Relaxed structures from a DFT study of these cases:
- SiH3Cl adsorbed on amorphous Si2N2O with 1.7 NH2, 3.4 OH and 3.4 NH per nm²
- the reaction N-H* + SiH3Cl → N-SiH3* + HCl on amorphous Si2N2O with 1.7 NH2, 3.4 OH and 3.4 NH per nm²
- the reaction O-H* + SiH3Cl → O-SiH3* + HCl on amorphous Si2N2O with 1.7 NH2, 3.4 OH and 3.4 NH per nm²

They can include metastable forms and reference structures, such as a clean host or a free molecule. Learned potentials proposed many of the starting structures, and made any amorphous part.

A slab (ClH27N38O18Si36), relaxed in r2SCAN+rVV10 with the first 43 atoms held:
120
Lattice="10.922 0 0 0.0679 10.7905 0 0 0 30" pbc="T T F"
H 0.708 9.594 6
H 10.115 7.177 6.79
N 0.896 10.101 6.853
H 7.608 5.787 6.981
H 4.85 7.588 7.139
H 3.106 3.447 7.18
H 0.412 4.178 7.15
H 6.426 8.573 7.28
H 3.903 5.499 7.486
H 7.761 3.693 7.649
O 9.733 1.228 7.785
H 4.053 0.94 7.923
N 7.094 8.241 7.956
Si 10.594 10.637 7.956
N 2.712 3.195 8.079
Si 4.576 6.609 8.206
Si 7.427 6.565 8.23
Si 10.137 7.73 8.165
N 9.49 9.339 8.226
N 7.232 0.273 8.261
Si 1.631 9.395 8.302
H 3.095 9.39 8.338
N 7.762 3.068 8.436
Si 1.142 3.917 8.402
H 6.286 0.528 8.525
Si 8.35 1.5 8.583
N 0.922 7.84 8.628
Si 3.59 1.934 8.909
Si 7.85 9.495 8.861
N 6.018 6.035 9.082
N 8.939 6.819 9.06
N 0.775 10.541 9.269
N 3.588 7.161 9.469
O 0.424 2.97 9.571
N 1.164 5.246 9.554
Si 1.85 6.815 9.665
O 4.874 2.335 9.835
O 2.588 1.441 10.069
Si 8.107 3.356 10.133
N 8.503 1.684 10.304
N 9.365 4.446 10.44
Si 9.002 6.091 10.548
Si 0.161 4.258 10.594
Si 1.458 0.44 10.609
N 7.655 9.658 10.609
Si 6.163 5.467 10.73
N 6.687 3.829 10.953
Si 3.83 7.172 11.188
Si 7.768 0.537 11.255
Si 5.567 2.567 11.288
O 10.335 6.607 11.294
N 2.099 7.254 11.347
O 2.448 10.031 11.267
N 7.525 6.307 11.394
O 4.795 5.888 11.498
N 0.434 1.04 11.889
N 6.268 1.11 11.967
O 4.384 8.369 12.14
Si 1.802 8.779 12.067
N 0.131 9.108 12.076
O 4.596 3.36 12.295
N 0.418 4.021 12.323
Si 7.96 9.206 12.314
N 8.796 10.726 12.536
Si 10.425 7.638 12.558
Si 10.465 10.614 12.684
Si 0.833 2.422 12.868
Si 8.01 6.41 13.037
N 8.825 7.914 12.976
N 2.451 2.234 13.333
Si 5.913 0.172 13.436
N 6.623 9.329 13.396
Si 3.687 3.371 13.604
Si 10.748 5.071 13.723
N 0.364 6.741 13.709
N 2.302 8.681 13.718
Si 3.974 8.978 13.653
N 4.301 10.684 13.738
N 8.983 5.154 13.776
O 3.201 4.82 14.11
O 10.9 2.15 14.261
N 6.868 6.453 14.292
O 10.711 10.475 14.315
Si 3.243 1.126 14.411
O 6.595 0.966 14.709
Si 6.436 8.098 14.686
O 6.797 3.693 14.839
Si 1.374 7.673 14.786
N 4.381 2.41 14.876
N 4.77 8.221 14.947
Si 7.682 5.054 14.986
N 0.634 4.564 15.148
Si 0.333 0.883 15.23
Si 6.032 2.352 15.369
H 4.237 7.476 15.394
N 2.016 0.667 15.514
Si 2.266 5.017 15.469
H 10.781 9.09 15.522
H 0.349 3.695 15.569
N 2.364 6.684 15.774
O 0.508 8.486 15.906
O 7.387 8.469 15.97
H 7.412 9.402 16.197
H 2.279 10.724 16.187
H 3.371 3.387 16.452
N 8.057 5.235 16.638
H 5.262 5.991 16.648
H 9.553 1.045 16.66
O 10.514 1.001 16.664
O 2.844 4.156 16.72
H 2.306 6.935 16.756
H 8.615 6.041 16.893
N 6.367 2.24 17.038
H 8.373 4.416 17.141
H 6.061 1.419 17.54
H 6.213 3.059 17.611
Si 5.551 6.12 18.086
H 6.644 7.053 18.4
H 5.77 4.795 18.707
Cl 3.846 6.919 18.962

A slab (ClH27N38O18Si36), relaxed in r2SCAN+rVV10 with the first 43 atoms held:
120
Lattice="10.922 0 0 0.0679 10.7905 0 0 0 30" pbc="T T F"
H 0.708 9.594 6
H 10.115 7.177 6.79
N 0.896 10.101 6.853
H 7.608 5.787 6.981
H 4.85 7.588 7.139
H 3.106 3.447 7.18
H 0.412 4.178 7.15
H 6.426 8.573 7.28
H 3.903 5.499 7.486
H 7.761 3.693 7.649
O 9.733 1.228 7.785
H 4.053 0.94 7.923
N 7.094 8.241 7.956
Si 10.594 10.637 7.956
N 2.712 3.195 8.079
Si 4.576 6.609 8.206
Si 7.427 6.565 8.23
Si 10.137 7.73 8.165
N 9.49 9.339 8.226
N 7.232 0.273 8.261
Si 1.631 9.395 8.302
H 3.095 9.39 8.338
N 7.762 3.068 8.436
Si 1.142 3.917 8.402
H 6.286 0.528 8.525
Si 8.35 1.5 8.583
N 0.922 7.84 8.628
Si 3.59 1.934 8.909
Si 7.85 9.495 8.861
N 6.018 6.035 9.082
N 8.939 6.819 9.06
N 0.775 10.541 9.269
N 3.588 7.161 9.469
O 0.424 2.97 9.571
N 1.164 5.246 9.554
Si 1.85 6.815 9.665
O 4.874 2.335 9.835
O 2.588 1.441 10.069
Si 8.107 3.356 10.133
N 8.503 1.684 10.304
N 9.365 4.446 10.44
Si 9.002 6.091 10.548
Si 0.161 4.258 10.594
Si 1.458 0.439 10.608
N 7.648 9.659 10.613
Si 6.161 5.464 10.727
N 6.686 3.827 10.955
Si 3.833 7.175 11.19
Si 7.763 0.539 11.256
Si 5.565 2.566 11.291
O 10.335 6.609 11.291
N 2.103 7.258 11.348
O 2.45 10.034 11.274
N 7.521 6.309 11.382
O 4.794 5.888 11.496
N 0.429 1.04 11.882
N 6.263 1.109 11.971
Si 1.804 8.781 12.071
N 0.134 9.108 12.077
O 4.394 8.363 12.156
O 4.594 3.362 12.299
N 0.42 4.02 12.321
Si 7.957 9.216 12.325
N 8.797 10.732 12.535
Si 10.421 7.64 12.553
Si 10.464 10.615 12.681
Si 0.829 2.416 12.865
Si 7.997 6.413 13.022
N 8.819 7.914 12.971
N 2.448 2.224 13.324
N 6.635 9.347 13.432
Si 5.925 0.195 13.467
Si 3.675 3.37 13.602
Si 10.744 5.071 13.707
N 0.362 6.739 13.701
N 2.309 8.677 13.723
Si 3.983 8.98 13.666
N 8.979 5.157 13.752
N 4.311 10.683 13.776
O 3.17 4.817 14.103
O 10.889 2.151 14.254
N 6.856 6.45 14.271
O 10.721 10.472 14.308
Si 3.236 1.131 14.426
O 6.606 1.041 14.7
Si 6.46 8.098 14.698
Si 1.369 7.671 14.78
N 4.358 2.424 14.885
O 6.727 3.767 14.917
Si 7.707 5.062 14.978
N 4.776 8.205 14.971
Si 0.315 0.887 15.231
N 0.602 4.571 15.153
H 4.269 7.391 15.321
Si 6.003 2.383 15.405
N 1.998 0.697 15.525
Si 2.242 5.007 15.466
H 10.777 9.094 15.515
H 0.317 3.691 15.555
N 2.35 6.675 15.778
O 0.484 8.466 15.897
O 7.375 8.517 15.986
H 2.194 0 16.236
H 3.317 3.364 16.468
H 7.738 7.773 16.48
N 8.282 5.299 16.56
H 5.258 10.381 16.593
H 9.53 0.89 16.667
O 10.487 0.982 16.658
O 2.815 4.154 16.721
H 9.245 5.592 16.662
H 2.226 6.918 16.755
N 6.294 2.261 17.079
H 3.143 9.277 17.147
H 8.043 4.629 17.276
H 6.116 1.38 17.541
Si 4.564 9.469 17.516
H 5.977 3.011 17.677
H 5.23 8.183 17.776
Cl 4.542 10.504 19.322

A slab (ClH27N38O18Si36), relaxed in r2SCAN+rVV10 with the first 43 atoms held:
120
Lattice="10.922 0 0 0.0679 10.7905 0 0 0 30" pbc="T T F"
H 0.708 9.594 6
H 10.115 7.177 6.79
N 0.896 10.101 6.853
H 7.608 5.787 6.981
H 4.85 7.588 7.139
H 3.106 3.447 7.18
H 0.412 4.178 7.15
H 6.426 8.573 7.28
H 3.903 5.499 7.486
H 7.761 3.693 7.649
O 9.733 1.228 7.785
H 4.053 0.94 7.923
N 7.094 8.241 7.956
Si 10.594 10.637 7.956
N 2.712 3.195 8.079
Si 4.576 6.609 8.206
Si 7.427 6.565 8.23
Si 10.137 7.73 8.165
N 9.49 9.339 8.226
N 7.232 0.273 8.261
Si 1.631 9.395 8.302
H 3.095 9.39 8.338
N 7.762 3.068 8.436
Si 1.142 3.917 8.402
H 6.286 0.528 8.525
Si 8.35 1.5 8.583
N 0.922 7.84 8.628
Si 3.59 1.934 8.909
Si 7.85 9.495 8.861
N 6.018 6.035 9.082
N 8.939 6.819 9.06
N 0.775 10.541 9.269
N 3.588 7.161 9.469
O 0.424 2.97 9.571
N 1.164 5.246 9.554
Si 1.85 6.815 9.665
O 4.874 2.335 9.835
O 2.588 1.441 10.069
Si 8.107 3.356 10.133
N 8.503 1.684 10.304
N 9.365 4.446 10.44
Si 9.002 6.091 10.548
Si 0.161 4.258 10.594
Si 1.458 0.441 10.607
N 7.653 9.655 10.61
Si 6.164 5.467 10.731
N 6.687 3.828 10.954
Si 3.834 7.176 11.187
Si 7.766 0.534 11.25
Si 5.569 2.563 11.287
O 10.34 6.604 11.287
N 2.103 7.255 11.347
O 2.453 10.035 11.266
N 7.524 6.308 11.397
O 4.796 5.891 11.5
N 0.435 1.041 11.886
N 6.262 1.101 11.956
O 4.386 8.376 12.14
Si 1.806 8.782 12.061
N 0.135 9.107 12.061
O 4.601 3.353 12.303
N 0.419 4.018 12.324
Si 7.962 9.209 12.319
Si 10.427 7.639 12.545
N 8.799 10.728 12.53
Si 10.466 10.611 12.674
Si 0.832 2.417 12.871
Si 8.007 6.419 13.042
N 8.831 7.918 12.971
N 2.451 2.232 13.337
Si 5.924 0.18 13.444
N 6.636 9.336 13.416
Si 3.685 3.37 13.607
Si 10.744 5.07 13.715
N 0.362 6.74 13.701
N 2.303 8.685 13.715
Si 3.98 8.98 13.657
N 8.982 5.155 13.766
N 4.311 10.686 13.758
O 3.194 4.825 14.105
O 10.901 2.141 14.265
N 6.888 6.473 14.314
O 10.727 10.46 14.298
Si 3.243 1.127 14.423
O 6.613 1.023 14.67
Si 6.443 8.124 14.714
O 6.736 3.743 14.842
Si 1.366 7.68 14.77
N 4.363 2.423 14.898
N 4.764 8.199 14.943
Si 7.696 5.053 14.988
N 0.628 4.562 15.148
Si 0.327 0.864 15.226
H 4.235 7.431 15.349
Si 6.025 2.37 15.365
N 2.012 0.673 15.524
Si 2.256 5.023 15.456
H 10.745 9.061 15.547
H 0.332 3.694 15.565
N 2.348 6.689 15.775
O 0.498 8.472 15.907
O 7.337 8.636 15.985
H 2.278 10.737 16.204
H 3.353 3.391 16.438
H 9.536 0.848 16.64
N 8.152 5.146 16.615
H 5.163 5.87 16.629
O 10.492 0.949 16.654
O 2.872 4.189 16.721
H 2.175 6.923 16.747
H 7.204 8.168 16.818
H 8.892 5.77 16.899
N 6.377 2.206 17.027
H 8.163 4.29 17.153
H 6.309 1.28 17.424
H 6.045 2.893 17.688
Si 4.944 5.884 18.084
H 3.608 6.365 18.477
H 5.232 4.568 18.692
Cl 6.288 7.241 18.901

A slab (ClH27N38O18Si36), relaxed in r2SCAN+rVV10 with the first 43 atoms held:
120
Lattice="10.922 0 0 0.0679 10.7905 0 0 0 30" pbc="T T F"
H 0.708 9.594 6
H 10.115 7.177 6.79
N 0.896 10.101 6.853
H 7.608 5.787 6.981
H 4.85 7.588 7.139
H 3.106 3.447 7.18
H 0.412 4.178 7.15
H 6.426 8.573 7.28
H 3.903 5.499 7.486
H 7.761 3.693 7.649
O 9.733 1.228 7.785
H 4.053 0.94 7.923
N 7.094 8.241 7.956
Si 10.594 10.637 7.956
N 2.712 3.195 8.079
Si 4.576 6.609 8.206
Si 7.427 6.565 8.23
Si 10.137 7.73 8.165
N 9.49 9.339 8.226
N 7.232 0.273 8.261
Si 1.631 9.395 8.302
H 3.095 9.39 8.338
N 7.762 3.068 8.436
Si 1.142 3.917 8.402
H 6.286 0.528 8.525
Si 8.35 1.5 8.583
N 0.922 7.84 8.628
Si 3.59 1.934 8.909
Si 7.85 9.495 8.861
N 6.018 6.035 9.082
N 8.939 6.819 9.06
N 0.775 10.541 9.269
N 3.588 7.161 9.469
O 0.424 2.97 9.571
N 1.164 5.246 9.554
Si 1.85 6.815 9.665
O 4.874 2.335 9.835
O 2.588 1.441 10.069
Si 8.107 3.356 10.133
N 8.503 1.684 10.304
N 9.365 4.446 10.44
Si 9.002 6.091 10.548
Si 0.161 4.258 10.594
Si 1.458 0.44 10.608
N 7.653 9.655 10.613
Si 6.162 5.466 10.728
N 6.686 3.828 10.954
Si 3.833 7.177 11.188
Si 7.765 0.535 11.252
Si 5.567 2.564 11.289
O 10.336 6.606 11.291
N 2.102 7.255 11.347
O 2.45 10.034 11.269
N 7.523 6.308 11.387
O 4.795 5.89 11.498
N 0.434 1.042 11.887
N 6.262 1.102 11.956
O 4.388 8.375 12.142
Si 1.804 8.78 12.065
N 0.133 9.107 12.069
O 4.604 3.358 12.309
N 0.419 4.018 12.324
Si 7.957 9.212 12.327
N 8.799 10.73 12.534
Si 10.421 7.64 12.55
Si 10.466 10.614 12.678
Si 0.835 2.417 12.871
Si 7.997 6.413 13.031
N 8.822 7.913 12.974
N 2.453 2.234 13.337
Si 5.923 0.19 13.449
N 6.632 9.342 13.426
Si 3.686 3.374 13.613
Si 10.744 5.072 13.71
N 0.361 6.741 13.702
N 2.307 8.681 13.717
Si 3.983 8.985 13.658
N 8.979 5.155 13.764
N 4.31 10.692 13.76
O 3.183 4.823 14.113
O 10.903 2.146 14.266
N 6.862 6.454 14.284
O 10.73 10.466 14.303
Si 3.245 1.133 14.428
O 6.612 1.043 14.667
Si 6.443 8.103 14.709
Si 1.37 7.675 14.773
N 4.365 2.428 14.901
O 6.734 3.769 14.962
Si 7.71 5.07 14.997
N 4.768 8.214 14.951
Si 0.329 0.873 15.232
N 0.606 4.573 15.157
Si 6.016 2.366 15.407
H 4.239 7.446 15.36
N 2.013 0.678 15.526
H 0.33 3.685 15.546
Si 2.245 5.013 15.467
H 10.782 9.096 15.517
N 2.345 6.683 15.784
O 0.493 8.473 15.898
O 7.34 8.522 16.012
H 2.282 10.756 16.22
H 7.784 7.783 16.445
H 3.343 3.386 16.462
N 8.298 5.329 16.573
H 9.54 0.895 16.657
O 10.5 0.957 16.66
O 2.818 4.159 16.726
H 9.273 5.584 16.665
H 5.268 5.857 16.757
H 2.171 6.916 16.756
N 6.326 2.135 17.06
H 8.025 4.702 17.316
H 6.249 1.201 17.433
H 6.058 2.821 17.75
Si 5.164 6.305 18.16
H 6.014 7.485 18.413
H 3.763 6.574 18.54
Cl 5.858 4.773 19.364

A slab (ClH27N38O18Si36), relaxed in r2SCAN+rVV10 with the first 43 atoms held:
120
Lattice="10.922 0 0 0.0679 10.7905 0 0 0 30" pbc="T T F"
H 0.708 9.594 6
H 10.115 7.177 6.79
N 0.896 10.101 6.853
H 7.608 5.787 6.981
H 4.85 7.588 7.139
H 3.106 3.447 7.18
H 0.412 4.178 7.15
H 6.426 8.573 7.28
H 3.903 5.499 7.486
H 7.761 3.693 7.649
O 9.733 1.228 7.785
H 4.053 0.94 7.923
N 7.094 8.241 7.956
Si 10.594 10.637 7.956
N 2.712 3.195 8.079
Si 4.576 6.609 8.206
Si 7.427 6.565 8.23
Si 10.137 7.73 8.165
N 9.49 9.339 8.226
N 7.232 0.273 8.261
Si 1.631 9.395 8.302
H 3.095 9.39 8.338
N 7.762 3.068 8.436
Si 1.142 3.917 8.402
H 6.286 0.528 8.525
Si 8.35 1.5 8.583
N 0.922 7.84 8.628
Si 3.59 1.934 8.909
Si 7.85 9.495 8.861
N 6.018 6.035 9.082
N 8.939 6.819 9.06
N 0.775 10.541 9.269
N 3.588 7.161 9.469
O 0.424 2.97 9.571
N 1.164 5.246 9.554
Si 1.85 6.815 9.665
O 4.874 2.335 9.835
O 2.588 1.441 10.069
Si 8.107 3.356 10.133
N 8.503 1.684 10.304
N 9.365 4.446 10.44
Si 9.002 6.091 10.548
Si 0.161 4.258 10.594
Si 1.458 0.439 10.609
N 7.655 9.658 10.608
Si 6.164 5.467 10.73
N 6.687 3.828 10.953
Si 3.831 7.171 11.187
Si 7.768 0.536 11.255
Si 5.567 2.568 11.288
O 10.337 6.61 11.289
N 2.1 7.254 11.347
O 2.45 10.032 11.268
N 7.524 6.307 11.395
O 4.795 5.887 11.498
N 0.437 1.04 11.891
N 6.266 1.109 11.965
O 4.386 8.367 12.141
Si 1.805 8.779 12.067
N 0.135 9.109 12.081
O 4.597 3.36 12.3
N 0.422 4.021 12.321
Si 7.961 9.205 12.312
N 8.797 10.725 12.535
Si 10.425 7.638 12.554
Si 10.466 10.614 12.687
Si 0.837 2.422 12.869
Si 8.01 6.408 13.039
N 8.825 7.913 12.974
N 2.454 2.235 13.338
Si 5.915 0.172 13.435
N 6.623 9.328 13.393
Si 3.693 3.369 13.612
Si 10.746 5.069 13.718
N 0.364 6.739 13.704
N 2.308 8.675 13.719
Si 3.981 8.973 13.657
N 4.304 10.68 13.748
N 8.984 5.151 13.767
O 3.205 4.818 14.124
O 10.9 2.151 14.259
N 6.879 6.454 14.304
O 10.709 10.477 14.319
Si 3.246 1.125 14.417
O 6.604 0.969 14.702
Si 6.446 8.098 14.687
O 6.789 3.701 14.845
Si 1.373 7.669 14.778
N 4.384 2.407 14.882
N 4.775 8.207 14.95
Si 7.699 5.048 14.996
N 0.628 4.562 15.144
Si 0.332 0.887 15.23
Si 6.039 2.351 15.372
H 4.247 7.44 15.364
N 2.015 0.665 15.515
Si 2.256 5.01 15.472
H 10.788 9.093 15.519
H 0.321 3.712 15.589
N 2.355 6.68 15.783
O 0.51 8.482 15.902
O 7.392 8.504 15.964
H 7.472 9.451 16.114
H 2.274 10.718 16.184
H 3.356 3.393 16.498
N 8.125 5.197 16.622
O 10.515 1.01 16.666
H 9.558 1.097 16.665
O 2.817 4.161 16.74
H 5.203 5.811 16.734
H 2.202 6.916 16.757
H 8.723 5.954 16.922
N 6.383 2.214 17.036
H 8.233 4.376 17.198
H 6.132 1.355 17.504
H 6.18 2.996 17.647
Si 5.227 6.29 18.128
H 6.275 7.304 18.346
H 3.902 6.822 18.517
Cl 5.621 4.69 19.378

A slab (ClH27N38O18Si36), relaxed in r2SCAN+rVV10 with the first 43 atoms held:
120
Lattice="10.922 0 0 0.0679 10.7905 0 0 0 30" pbc="T T F"
H 0.708 9.594 6
H 10.115 7.177 6.79
N 0.896 10.101 6.853
H 7.608 5.787 6.981
H 4.85 7.588 7.139
H 3.106 3.447 7.18
H 0.412 4.178 7.15
H 6.426 8.573 7.28
H 3.903 5.499 7.486
H 7.761 3.693 7.649
O 9.733 1.228 7.785
H 4.053 0.94 7.923
N 7.094 8.241 7.956
Si 10.594 10.637 7.956
N 2.712 3.195 8.079
Si 4.576 6.609 8.206
Si 7.427 6.565 8.23
Si 10.137 7.73 8.165
N 9.49 9.339 8.226
N 7.232 0.273 8.261
Si 1.631 9.395 8.302
H 3.095 9.39 8.338
N 7.762 3.068 8.436
Si 1.142 3.917 8.402
H 6.286 0.528 8.525
Si 8.35 1.5 8.583
N 0.922 7.84 8.628
Si 3.59 1.934 8.909
Si 7.85 9.495 8.861
N 6.018 6.035 9.082
N 8.939 6.819 9.06
N 0.775 10.541 9.269
N 3.588 7.161 9.469
O 0.424 2.97 9.571
N 1.164 5.246 9.554
Si 1.85 6.815 9.665
O 4.874 2.335 9.835
O 2.588 1.441 10.069
Si 8.107 3.356 10.133
N 8.503 1.684 10.304
N 9.365 4.446 10.44
Si 9.002 6.091 10.548
Si 0.161 4.258 10.594
Si 1.451 0.445 10.611
N 7.655 9.656 10.621
Si 6.157 5.463 10.724
N 6.687 3.828 10.953
Si 3.831 7.183 11.188
Si 7.767 0.538 11.261
Si 5.566 2.565 11.293
O 10.328 6.62 11.295
N 2.099 7.265 11.345
O 2.437 10.037 11.275
N 7.521 6.31 11.369
O 4.795 5.897 11.495
N 0.421 1.042 11.892
N 6.269 1.108 11.975
O 4.393 8.378 12.143
Si 1.791 8.785 12.072
N 0.12 9.118 12.108
O 4.603 3.38 12.295
N 0.42 4.027 12.321
Si 7.959 9.212 12.338
Si 10.413 7.642 12.566
N 8.789 10.731 12.551
Si 10.458 10.629 12.717
Si 0.831 2.423 12.864
Si 7.994 6.4 13.004
N 8.81 7.905 12.989
N 2.456 2.238 13.29
Si 5.934 0.19 13.475
N 6.647 9.328 13.465
Si 3.669 3.392 13.588
Si 10.754 5.076 13.71
N 0.366 6.742 13.702
N 2.301 8.688 13.718
Si 3.971 8.994 13.652
N 4.318 10.692 13.739
N 8.987 5.165 13.755
O 3.161 4.835 14.099
N 6.801 6.389 14.201
O 10.913 2.172 14.263
Si 3.25 1.14 14.382
O 10.698 10.515 14.352
O 6.591 1.034 14.714
Si 6.392 8.022 14.656
Si 1.364 7.685 14.78
N 4.352 2.442 14.864
O 6.847 3.675 14.89
Si 7.698 5.044 14.942
N 4.749 8.21 14.945
N 0.598 4.587 15.166
Si 0.349 0.922 15.261
Si 5.974 2.385 15.41
H 4.193 7.494 15.412
N 2.038 0.674 15.472
Si 2.241 5.027 15.47
H 10.804 9.149 15.489
H 0.336 3.695 15.557
N 2.342 6.697 15.786
O 0.471 8.488 15.883
O 7.302 8.193 16.05
H 2.248 0.006 16.205
H 8.625 10.216 16.188
H 7.699 7.333 16.346
H 3.404 3.447 16.471
N 8.208 5.482 16.524
O 10.703 1.117 16.738
O 2.807 4.169 16.72
H 9.211 5.524 16.67
H 2.205 6.931 16.763
H 9.824 0.962 17.114
N 6.01 2.412 17.103
H 7.766 5.018 17.308
Si 7.793 9.762 17.314
H 6.356 10.082 17.306
H 5.236 1.987 17.593
H 6.863 2.166 17.592
H 8.285 8.682 18.187
Cl 8.335 0.617 18.668

A slab (H24N38O18Si35), relaxed in r2SCAN+rVV10 with the first 43 atoms held:
115
Lattice="10.922 0 0 0.0679 10.7905 0 0 0 30" pbc="T T F"
H 0.708 9.594 6
H 10.115 7.177 6.79
N 0.896 10.101 6.853
H 7.609 5.787 6.981
H 4.85 7.588 7.139
H 3.106 3.447 7.18
H 0.412 4.178 7.151
H 6.426 8.573 7.281
H 3.903 5.499 7.486
H 7.761 3.693 7.649
O 9.733 1.228 7.785
H 4.053 0.94 7.923
N 7.094 8.241 7.956
Si 10.594 10.637 7.956
N 2.712 3.195 8.079
Si 4.576 6.609 8.206
Si 7.427 6.565 8.23
Si 10.137 7.73 8.165
N 9.49 9.339 8.226
N 7.232 0.273 8.261
Si 1.631 9.395 8.302
H 3.095 9.39 8.338
N 7.762 3.069 8.437
Si 1.142 3.917 8.402
H 6.286 0.528 8.525
Si 8.35 1.501 8.583
N 0.922 7.84 8.628
Si 3.59 1.934 8.909
Si 7.85 9.495 8.861
N 6.018 6.035 9.082
N 8.939 6.819 9.06
N 0.775 10.541 9.269
N 3.588 7.161 9.469
O 0.424 2.97 9.571
N 1.164 5.246 9.554
Si 1.85 6.815 9.665
O 4.874 2.335 9.835
O 2.588 1.441 10.069
Si 8.107 3.356 10.133
N 8.503 1.684 10.305
N 9.365 4.446 10.44
Si 9.002 6.091 10.548
Si 0.161 4.258 10.594
Si 1.458 0.439 10.609
N 7.653 9.66 10.61
Si 6.163 5.466 10.729
N 6.687 3.828 10.953
Si 3.831 7.171 11.188
Si 7.767 0.538 11.257
Si 5.567 2.568 11.288
O 10.335 6.609 11.292
N 2.101 7.254 11.347
O 2.449 10.032 11.268
N 7.523 6.309 11.392
O 4.795 5.887 11.497
N 0.434 1.039 11.889
N 6.268 1.113 11.973
O 4.387 8.366 12.143
Si 1.804 8.778 12.067
N 0.134 9.108 12.076
O 4.592 3.363 12.291
N 0.418 4.021 12.322
Si 7.958 9.207 12.316
N 8.796 10.726 12.538
Si 10.423 7.639 12.555
Si 10.465 10.613 12.683
Si 0.831 2.422 12.867
Si 8.008 6.411 13.035
N 8.824 7.916 12.974
N 2.449 2.235 13.332
Si 5.913 0.172 13.443
N 6.623 9.329 13.402
Si 3.685 3.373 13.601
Si 10.741 5.073 13.719
N 0.362 6.742 13.707
N 2.306 8.675 13.719
Si 3.979 8.973 13.658
N 4.301 10.681 13.741
N 8.981 5.155 13.765
O 3.197 4.822 14.109
O 10.899 2.148 14.261
N 6.867 6.455 14.29
O 10.714 10.471 14.314
Si 3.244 1.126 14.407
O 6.588 0.963 14.723
Si 6.441 8.096 14.693
O 6.813 3.684 14.802
Si 1.374 7.669 14.781
N 4.381 2.412 14.87
Si 7.682 5.054 14.983
N 4.774 8.218 14.956
N 0.626 4.563 15.144
Si 0.334 0.88 15.227
Si 6.035 2.364 15.36
H 4.247 7.474 15.409
N 2.018 0.666 15.511
Si 2.258 5.01 15.465
H 10.784 9.085 15.53
H 0.338 3.693 15.562
N 2.357 6.678 15.783
O 0.518 8.485 15.909
O 7.39 8.466 15.979
H 7.401 9.397 16.218
H 2.278 10.706 16.166
H 3.376 3.391 16.452
N 8.042 5.239 16.623
H 9.552 1.043 16.651
O 10.513 0.995 16.662
O 2.826 4.145 16.716
H 2.208 6.911 16.758
H 8.468 6.109 16.914
N 6.364 2.301 17.034
H 8.398 4.459 17.155
H 6.003 1.533 17.58
H 6.277 3.162 17.556

A slab (H26N38O18Si36), relaxed in r2SCAN+rVV10 with the first 43 atoms held:
118
Lattice="10.922 0 0 0.0679 10.7905 0 0 0 30" pbc="T T F"
H 0.708 9.594 6
H 10.115 7.177 6.79
N 0.896 10.101 6.853
H 7.609 5.787 6.981
H 4.85 7.588 7.139
H 3.106 3.447 7.18
H 0.412 4.178 7.151
H 6.426 8.573 7.281
H 3.903 5.499 7.486
H 7.761 3.693 7.649
O 9.733 1.228 7.785
H 4.053 0.94 7.923
N 7.094 8.241 7.956
Si 10.594 10.637 7.956
N 2.712 3.195 8.079
Si 4.576 6.609 8.206
Si 7.427 6.565 8.23
Si 10.137 7.73 8.165
N 9.49 9.339 8.226
N 7.232 0.273 8.261
Si 1.631 9.395 8.302
H 3.095 9.39 8.338
N 7.762 3.069 8.437
Si 1.142 3.917 8.402
H 6.286 0.528 8.525
Si 8.35 1.501 8.583
N 0.922 7.84 8.628
Si 3.59 1.934 8.909
Si 7.85 9.495 8.861
N 6.018 6.035 9.082
N 8.939 6.819 9.06
N 0.775 10.541 9.269
N 3.588 7.161 9.469
O 0.424 2.97 9.571
N 1.164 5.246 9.554
Si 1.85 6.815 9.665
O 4.874 2.335 9.835
O 2.588 1.441 10.069
Si 8.107 3.356 10.133
N 8.503 1.684 10.305
N 9.365 4.446 10.44
Si 9.002 6.091 10.548
Si 0.161 4.258 10.594
Si 1.458 0.439 10.61
N 7.653 9.654 10.608
Si 6.162 5.465 10.729
N 6.687 3.828 10.953
Si 7.766 0.534 11.249
Si 3.832 7.17 11.188
Si 5.568 2.565 11.288
O 10.336 6.604 11.295
N 2.101 7.253 11.348
O 2.451 10.032 11.268
N 7.523 6.306 11.392
O 4.792 5.883 11.495
N 0.435 1.039 11.893
N 6.263 1.103 11.951
O 4.39 8.364 12.141
Si 1.806 8.779 12.067
N 0.135 9.108 12.072
O 4.607 3.354 12.312
N 0.417 4.017 12.326
Si 7.958 9.209 12.317
N 8.796 10.727 12.529
Si 10.423 7.642 12.553
Si 10.462 10.611 12.682
Si 0.834 2.416 12.876
Si 8 6.418 13.036
N 8.824 7.916 12.972
N 2.454 2.233 13.333
Si 5.916 0.179 13.43
N 6.627 9.335 13.406
Si 3.686 3.369 13.612
Si 10.747 5.076 13.713
N 0.362 6.746 13.708
N 2.311 8.676 13.718
Si 3.987 8.975 13.655
N 4.306 10.683 13.736
N 8.986 5.162 13.77
O 3.192 4.817 14.119
O 10.915 2.137 14.278
N 6.864 6.457 14.291
O 10.704 10.458 14.312
Si 3.247 1.121 14.41
O 6.593 1.015 14.671
Si 6.447 8.102 14.703
O 6.752 3.744 14.845
Si 1.378 7.671 14.779
N 4.364 2.412 14.895
Si 7.711 5.057 14.983
N 4.776 8.22 14.955
N 0.611 4.572 15.15
Si 0.332 0.852 15.227
Si 6.019 2.383 15.359
H 4.249 7.474 15.404
N 2.021 0.637 15.503
Si 2.247 5.005 15.47
H 0.311 3.698 15.551
H 10.759 9.057 15.565
N 2.356 6.674 15.783
O 0.527 8.482 15.919
O 7.385 8.445 15.996
H 2.284 10.625 16.094
H 7.375 9.352 16.317
H 3.406 3.419 16.472
O 10.436 0.905 16.626
N 8.289 5.124 16.579
O 2.792 4.127 16.724
H 9.058 5.764 16.734
H 2.204 6.91 16.758
N 6.259 2.277 17.049
H 4.757 0.192 17.265
H 7.608 5.251 17.316
H 10.916 1.18 17.408
H 7.004 2.865 17.402
Si 5.909 0.845 17.939
H 7.103 10.659 17.96
H 5.566 1.156 19.348
